Relaxed surfaces of Ti2FeSi2 (C2/m)

Miller indices refer to the conventional cell with roughly a = 9.4 Å, b = 3.8 Å, c = 8.9 Å, beta = 117.8°. A slab's termination, or an adsorbate's site, needn't be the most stable one. Unless it was free, the lattice is the bulk crystal's, which may come from another functional.

A (010) slab with Cl added as an adsorbate (1 Cl, 20 Fe, 40 Si and 40 Ti atoms, net moment 1.9 μB), relaxed in r2SCAN with the first 60 atoms held:
101
Lattice="9.3532 0 0 0.9867 15.842 0 0 0 22.2347" pbc="T T F"
Si 1.533 3.38 5.822
Si 3.637 4.541 5.822
Si 6.703 11.301 5.822
Si 8.807 12.462 5.822
Fe 5.257 2.819 5.944
Fe 9.266 5.102 5.944
Fe 1.074 10.74 5.944
Fe 5.083 13.023 5.944
Si 3.954 0.907 6.175
Ti 8.168 2.698 6.216
Ti 6.356 5.223 6.216
Si 1.216 7.014 6.175
Si 9.124 8.828 6.175
Ti 3.984 10.619 6.216
Ti 2.172 13.144 6.216
Si 6.386 14.935 6.175
Ti 1.317 0.874 6.458
Ti 3.853 7.047 6.458
Ti 6.487 8.795 6.458
Ti 9.023 14.968 6.458
Fe 0.556 2.916 7.879
Si 6.234 3.309 7.94
Si 8.289 4.612 7.94
Fe 4.614 5.005 7.879
Fe 5.726 10.837 7.879
Si 2.051 11.23 7.94
Si 4.106 12.533 7.94
Fe 9.784 12.926 7.879
Ti 3.366 2.651 7.972
Ti 1.804 5.27 7.972
Ti 8.536 10.572 7.972
Ti 6.974 13.191 7.972
Ti 5.982 0.776 8.057
Si 8.617 0.972 8.063
Si 5.906 6.949 8.063
Ti 8.541 7.145 8.057
Ti 1.799 8.697 8.057
Si 4.434 8.893 8.063
Si 1.723 14.87 8.063
Ti 4.358 15.066 8.057
Ti 1.309 0.79 9.867
Si 3.963 0.977 9.867
Ti 8.016 2.648 9.867
Fe 5.198 2.928 9.867
Si 1.574 3.334 9.867
Si 3.596 4.587 9.867
Fe 9.326 4.993 9.867
Ti 6.508 5.273 9.867
Si 1.207 6.944 9.867
Ti 3.861 7.131 9.867
Ti 6.479 8.711 9.867
Si 9.133 8.898 9.867
Ti 3.832 10.569 9.867
Fe 1.014 10.849 9.867
Si 6.744 11.255 9.867
Si 8.766 12.508 9.867
Fe 5.142 12.914 9.867
Ti 2.324 13.194 9.867
Si 6.377 14.865 9.867
Ti 9.031 15.052 9.867
Si 1.722 14.868 11.636
Ti 5.993 0.781 11.677
Si 8.636 0.966 11.696
Si 5.905 6.945 11.673
Ti 8.544 7.155 11.686
Ti 1.798 8.704 11.678
Si 4.429 8.89 11.675
Ti 4.358 15.059 11.666
Ti 3.362 2.653 11.76
Fe 0.533 2.939 11.834
Si 6.231 3.315 11.792
Si 8.284 4.625 11.795
Ti 1.799 5.267 11.761
Ti 8.521 10.565 11.752
Fe 5.703 10.835 11.838
Si 2.039 11.247 11.798
Si 4.099 12.533 11.791
Ti 6.957 13.174 11.754
Fe 4.611 5.004 11.853
Fe 9.773 12.941 11.876
Ti 1.341 0.787 13.325
Ti 3.85 7.04 13.279
Ti 6.482 8.788 13.276
Ti 9.037 14.951 13.294
Si 3.958 0.899 13.543
Ti 8.167 2.714 13.504
Ti 6.342 5.217 13.527
Ti 3.972 10.628 13.514
Ti 2.229 13.195 13.533
Si 1.218 7.019 13.56
Si 9.14 8.852 13.568
Si 6.414 14.932 13.553
Fe 5.248 2.818 13.783
Fe 9.284 5.089 13.795
Fe 1.069 10.781 13.791
Fe 5.081 13.035 13.785
Si 1.538 3.325 13.872
Si 3.623 4.53 13.904
Si 6.655 11.28 13.906
Si 8.735 12.422 13.863
Cl 1.487 15.111 15.085

A (010) slab with Cl added as an adsorbate (1 Cl, 20 Fe, 40 Si and 40 Ti atoms, net moment 2.4 μB), relaxed in r2SCAN with the first 60 atoms held:
101
Lattice="9.3532 0 0 0.9867 15.842 0 0 0 22.2347" pbc="T T F"
Si 1.533 3.38 5.822
Si 3.637 4.541 5.822
Si 6.703 11.301 5.822
Si 8.807 12.462 5.822
Fe 5.257 2.819 5.944
Fe 9.266 5.102 5.944
Fe 1.074 10.74 5.944
Fe 5.083 13.023 5.944
Si 3.954 0.907 6.175
Ti 8.168 2.698 6.216
Ti 6.356 5.223 6.216
Si 1.216 7.014 6.175
Si 9.124 8.828 6.175
Ti 3.984 10.619 6.216
Ti 2.172 13.144 6.216
Si 6.386 14.935 6.175
Ti 1.317 0.874 6.458
Ti 3.853 7.047 6.458
Ti 6.487 8.795 6.458
Ti 9.023 14.968 6.458
Fe 0.556 2.916 7.879
Si 6.234 3.309 7.94
Si 8.289 4.612 7.94
Fe 4.614 5.005 7.879
Fe 5.726 10.837 7.879
Si 2.051 11.23 7.94
Si 4.106 12.533 7.94
Fe 9.784 12.926 7.879
Ti 3.366 2.651 7.972
Ti 1.804 5.27 7.972
Ti 8.536 10.572 7.972
Ti 6.974 13.191 7.972
Ti 5.982 0.776 8.057
Si 8.617 0.972 8.063
Si 5.906 6.949 8.063
Ti 8.541 7.145 8.057
Ti 1.799 8.697 8.057
Si 4.434 8.893 8.063
Si 1.723 14.87 8.063
Ti 4.358 15.066 8.057
Ti 1.309 0.79 9.867
Si 3.963 0.977 9.867
Ti 8.016 2.648 9.867
Fe 5.198 2.928 9.867
Si 1.574 3.334 9.867
Si 3.596 4.587 9.867
Fe 9.326 4.993 9.867
Ti 6.508 5.273 9.867
Si 1.207 6.944 9.867
Ti 3.861 7.131 9.867
Ti 6.479 8.711 9.867
Si 9.133 8.898 9.867
Ti 3.832 10.569 9.867
Fe 1.014 10.849 9.867
Si 6.744 11.255 9.867
Si 8.766 12.508 9.867
Fe 5.142 12.914 9.867
Ti 2.324 13.194 9.867
Si 6.377 14.865 9.867
Ti 9.031 15.052 9.867
Ti 5.993 0.782 11.679
Si 8.628 0.974 11.669
Si 5.908 6.949 11.674
Ti 8.542 7.146 11.682
Ti 1.798 8.696 11.682
Si 4.432 8.893 11.674
Si 1.712 14.868 11.669
Ti 4.347 15.061 11.679
Ti 3.372 2.658 11.759
Si 6.232 3.313 11.793
Si 8.287 4.619 11.788
Fe 4.62 5.008 11.847
Ti 1.81 5.275 11.755
Ti 8.53 10.567 11.755
Fe 5.72 10.834 11.847
Si 2.053 11.223 11.788
Si 4.108 12.529 11.793
Ti 6.968 13.184 11.759
Fe 0.542 2.93 11.858
Fe 9.798 12.912 11.858
Ti 1.337 0.84 13.3
Ti 3.859 7.045 13.279
Ti 6.481 8.797 13.279
Ti 9.003 15.002 13.3
Si 3.943 0.906 13.549
Ti 8.137 2.731 13.509
Ti 6.357 5.215 13.524
Ti 3.983 10.627 13.524
Ti 2.203 13.111 13.509
Si 6.397 14.936 13.549
Si 1.217 7.011 13.563
Si 9.123 8.831 13.563
Fe 5.258 2.81 13.791
Fe 9.263 5.093 13.793
Fe 1.077 10.749 13.793
Fe 5.082 13.032 13.791
Si 1.556 3.381 13.865
Si 3.649 4.541 13.907
Si 6.691 11.301 13.907
Si 8.784 12.461 13.865
Cl 0 0 15.154

A (010) slab with OH added as an adsorbate (20 Fe, 1 H, 1 O, 40 Si and 40 Ti atoms, net moment 2.2 μB), relaxed in r2SCAN with the first 60 atoms held:
102
Lattice="9.3532 0 0 0.9867 15.842 0 0 0 22.2347" pbc="T T F"
Si 1.533 3.38 5.822
Si 3.637 4.541 5.822
Si 6.703 11.301 5.822
Si 8.807 12.462 5.822
Fe 5.257 2.819 5.944
Fe 9.266 5.102 5.944
Fe 1.074 10.74 5.944
Fe 5.083 13.023 5.944
Si 3.954 0.907 6.175
Ti 8.168 2.698 6.216
Ti 6.356 5.223 6.216
Si 1.216 7.014 6.175
Si 9.124 8.828 6.175
Ti 3.984 10.619 6.216
Ti 2.172 13.144 6.216
Si 6.386 14.935 6.175
Ti 1.317 0.874 6.458
Ti 3.853 7.047 6.458
Ti 6.487 8.795 6.458
Ti 9.023 14.968 6.458
Fe 0.556 2.916 7.879
Si 6.234 3.309 7.94
Si 8.289 4.612 7.94
Fe 4.614 5.005 7.879
Fe 5.726 10.837 7.879
Si 2.051 11.23 7.94
Si 4.106 12.533 7.94
Fe 9.784 12.926 7.879
Ti 3.366 2.651 7.972
Ti 1.804 5.27 7.972
Ti 8.536 10.572 7.972
Ti 6.974 13.191 7.972
Ti 5.982 0.776 8.057
Si 8.617 0.972 8.063
Si 5.906 6.949 8.063
Ti 8.541 7.145 8.057
Ti 1.799 8.697 8.057
Si 4.434 8.893 8.063
Si 1.723 14.87 8.063
Ti 4.358 15.066 8.057
Ti 1.309 0.79 9.867
Si 3.963 0.977 9.867
Ti 8.016 2.648 9.867
Fe 5.198 2.928 9.867
Si 1.574 3.334 9.867
Si 3.596 4.587 9.867
Fe 9.326 4.993 9.867
Ti 6.508 5.273 9.867
Si 1.207 6.944 9.867
Ti 3.861 7.131 9.867
Ti 6.479 8.711 9.867
Si 9.133 8.898 9.867
Ti 3.832 10.569 9.867
Fe 1.014 10.849 9.867
Si 6.744 11.255 9.867
Si 8.766 12.508 9.867
Fe 5.142 12.914 9.867
Ti 2.324 13.194 9.867
Si 6.377 14.865 9.867
Ti 9.031 15.052 9.867
Si 8.624 0.969 11.591
Ti 5.989 0.783 11.666
Si 5.915 6.952 11.681
Ti 8.543 7.134 11.68
Ti 1.794 8.683 11.694
Si 4.433 8.897 11.678
Si 1.699 14.877 11.696
Ti 4.35 15.062 11.681
Ti 3.387 2.666 11.753
Si 6.245 3.306 11.787
Si 8.31 4.58 11.807
Fe 4.64 5.005 11.84
Ti 1.815 5.269 11.756
Ti 8.548 10.586 11.762
Si 2.053 11.218 11.802
Si 4.109 12.531 11.793
Fe 9.81 12.905 11.829
Ti 6.981 13.199 11.761
Fe 0.572 2.892 11.876
Fe 5.732 10.841 11.858
Ti 1.242 0.886 13.323
Ti 3.855 7.039 13.27
Ti 6.496 8.818 13.276
Ti 9.018 15.153 13.37
Ti 8.108 2.56 13.522
Ti 6.376 5.199 13.513
Ti 3.999 10.635 13.528
Ti 2.171 13.147 13.505
Si 3.9 0.906 13.566
Si 1.187 6.976 13.577
Si 9.126 8.826 13.56
Si 6.396 14.956 13.563
Fe 5.273 2.782 13.777
Fe 9.291 5.024 13.793
Fe 1.034 10.779 13.8
Fe 5.093 13.035 13.782
Si 1.627 3.389 13.87
Si 3.703 4.541 13.913
Si 6.729 11.334 13.904
Si 8.8 12.582 13.872
O 8.857 0.823 14.589
H 8.932 0.812 15.551

A (010) slab with OH added as an adsorbate (20 Fe, 1 H, 1 O, 40 Si and 40 Ti atoms, net moment 2.7 μB), relaxed in r2SCAN with the first 60 atoms held:
102
Lattice="9.3532 0 0 0.9867 15.842 0 0 0 22.2347" pbc="T T F"
Si 1.533 3.38 5.822
Si 3.637 4.541 5.822
Si 6.703 11.301 5.822
Si 8.807 12.462 5.822
Fe 5.257 2.819 5.944
Fe 9.266 5.102 5.944
Fe 1.074 10.74 5.944
Fe 5.083 13.023 5.944
Si 3.954 0.907 6.175
Ti 8.168 2.698 6.216
Ti 6.356 5.223 6.216
Si 1.216 7.014 6.175
Si 9.124 8.828 6.175
Ti 3.984 10.619 6.216
Ti 2.172 13.144 6.216
Si 6.386 14.935 6.175
Ti 1.317 0.874 6.458
Ti 3.853 7.047 6.458
Ti 6.487 8.795 6.458
Ti 9.023 14.968 6.458
Fe 0.556 2.916 7.879
Si 6.234 3.309 7.94
Si 8.289 4.612 7.94
Fe 4.614 5.005 7.879
Fe 5.726 10.837 7.879
Si 2.051 11.23 7.94
Si 4.106 12.533 7.94
Fe 9.784 12.926 7.879
Ti 3.366 2.651 7.972
Ti 1.804 5.27 7.972
Ti 8.536 10.572 7.972
Ti 6.974 13.191 7.972
Ti 5.982 0.776 8.057
Si 8.617 0.972 8.063
Si 5.906 6.949 8.063
Ti 8.541 7.145 8.057
Ti 1.799 8.697 8.057
Si 4.434 8.893 8.063
Si 1.723 14.87 8.063
Ti 4.358 15.066 8.057
Ti 1.309 0.79 9.867
Si 3.963 0.977 9.867
Ti 8.016 2.648 9.867
Fe 5.198 2.928 9.867
Si 1.574 3.334 9.867
Si 3.596 4.587 9.867
Fe 9.326 4.993 9.867
Ti 6.508 5.273 9.867
Si 1.207 6.944 9.867
Ti 3.861 7.131 9.867
Ti 6.479 8.711 9.867
Si 9.133 8.898 9.867
Ti 3.832 10.569 9.867
Fe 1.014 10.849 9.867
Si 6.744 11.255 9.867
Si 8.766 12.508 9.867
Fe 5.142 12.914 9.867
Ti 2.324 13.194 9.867
Si 6.377 14.865 9.867
Ti 9.031 15.052 9.867
Ti 5.994 0.783 11.689
Si 8.628 0.974 11.661
Si 5.909 6.948 11.678
Ti 8.541 7.15 11.684
Ti 1.799 8.692 11.684
Si 4.431 8.894 11.678
Si 1.712 14.868 11.661
Ti 4.346 15.059 11.689
Ti 3.368 2.65 11.76
Fe 0.532 2.933 11.849
Si 6.224 3.315 11.79
Si 8.284 4.624 11.787
Ti 1.802 5.265 11.759
Ti 8.538 10.577 11.759
Si 2.056 11.218 11.787
Si 4.116 12.527 11.79
Fe 9.808 12.909 11.849
Ti 6.972 13.192 11.76
Fe 4.614 5.007 11.851
Fe 5.726 10.835 11.851
Ti 3.856 7.036 13.278
Ti 6.484 8.806 13.278
Ti 1.283 0.796 13.359
Ti 9.057 15.046 13.359
Ti 8.123 2.737 13.487
Ti 6.352 5.21 13.526
Ti 3.988 10.632 13.526
Ti 2.217 13.105 13.487
Si 3.919 0.897 13.571
Si 1.214 7.008 13.564
Si 9.126 8.834 13.564
Si 6.421 14.945 13.571
Fe 5.246 2.802 13.785
Fe 9.274 5.081 13.792
Fe 1.066 10.761 13.792
Fe 5.094 13.04 13.785
Si 1.551 3.336 13.869
Si 3.636 4.529 13.908
Si 6.704 11.313 13.908
Si 8.789 12.506 13.869
O 0 0 14.707
H 0 0 15.668

A (010) slab (20 Fe, 40 Si and 40 Ti atoms), relaxed in r2SCAN with the first 60 atoms held:
100
Lattice="9.3532 0 0 0.9867 15.842 0 0 0 22.2347" pbc="T T F"
Si 1.533 3.38 5.822
Si 3.637 4.541 5.822
Si 6.703 11.301 5.822
Si 8.807 12.462 5.822
Fe 5.257 2.819 5.944
Fe 9.266 5.102 5.944
Fe 1.074 10.74 5.944
Fe 5.083 13.023 5.944
Si 3.954 0.907 6.175
Ti 8.168 2.698 6.216
Ti 6.356 5.223 6.216
Si 1.216 7.014 6.175
Si 9.124 8.828 6.175
Ti 3.984 10.619 6.216
Ti 2.172 13.144 6.216
Si 6.386 14.935 6.175
Ti 1.317 0.874 6.458
Ti 3.853 7.047 6.458
Ti 6.487 8.795 6.458
Ti 9.023 14.968 6.458
Fe 0.556 2.916 7.879
Si 6.234 3.309 7.94
Si 8.289 4.612 7.94
Fe 4.614 5.005 7.879
Fe 5.726 10.837 7.879
Si 2.051 11.23 7.94
Si 4.106 12.533 7.94
Fe 9.784 12.926 7.879
Ti 3.366 2.651 7.972
Ti 1.804 5.27 7.972
Ti 8.536 10.572 7.972
Ti 6.974 13.191 7.972
Ti 5.982 0.776 8.057
Si 8.617 0.972 8.063
Si 5.906 6.949 8.063
Ti 8.541 7.145 8.057
Ti 1.799 8.697 8.057
Si 4.434 8.893 8.063
Si 1.723 14.87 8.063
Ti 4.358 15.066 8.057
Ti 1.309 0.79 9.867
Si 3.963 0.977 9.867
Ti 8.016 2.648 9.867
Fe 5.198 2.928 9.867
Si 1.574 3.334 9.867
Si 3.596 4.587 9.867
Fe 9.326 4.993 9.867
Ti 6.508 5.273 9.867
Si 1.207 6.944 9.867
Ti 3.861 7.131 9.867
Ti 6.479 8.711 9.867
Si 9.133 8.898 9.867
Ti 3.832 10.569 9.867
Fe 1.014 10.849 9.867
Si 6.744 11.255 9.867
Si 8.766 12.508 9.867
Fe 5.142 12.914 9.867
Ti 2.324 13.194 9.867
Si 6.377 14.865 9.867
Ti 9.031 15.052 9.867
Ti 5.98 0.777 11.679
Si 8.617 0.973 11.673
Si 5.906 6.948 11.672
Ti 8.542 7.144 11.679
Ti 1.798 8.697 11.679
Si 4.433 8.894 11.673
Si 1.723 14.869 11.672
Ti 4.359 15.064 11.679
Ti 3.368 2.653 11.761
Si 6.234 3.311 11.795
Si 8.29 4.61 11.795
Ti 1.804 5.27 11.762
Ti 8.536 10.572 11.761
Si 2.05 11.231 11.794
Si 4.106 12.53 11.795
Ti 6.973 13.189 11.761
Fe 0.559 2.916 11.858
Fe 4.612 5.005 11.856
Fe 5.728 10.836 11.857
Fe 9.781 12.926 11.858
Ti 1.317 0.875 13.276
Ti 3.854 7.047 13.278
Ti 6.485 8.794 13.279
Ti 9.025 14.967 13.276
Ti 8.168 2.701 13.521
Ti 6.354 5.221 13.521
Ti 3.985 10.621 13.521
Ti 2.17 13.14 13.521
Si 3.953 0.907 13.56
Si 1.218 7.015 13.561
Si 9.121 8.827 13.561
Si 6.388 14.935 13.56
Fe 5.255 2.821 13.792
Fe 9.268 5.102 13.79
Fe 1.07 10.74 13.79
Fe 5.085 13.022 13.792
Si 1.535 3.382 13.915
Si 3.636 4.542 13.914
Si 6.703 11.3 13.915
Si 8.804 12.461 13.915
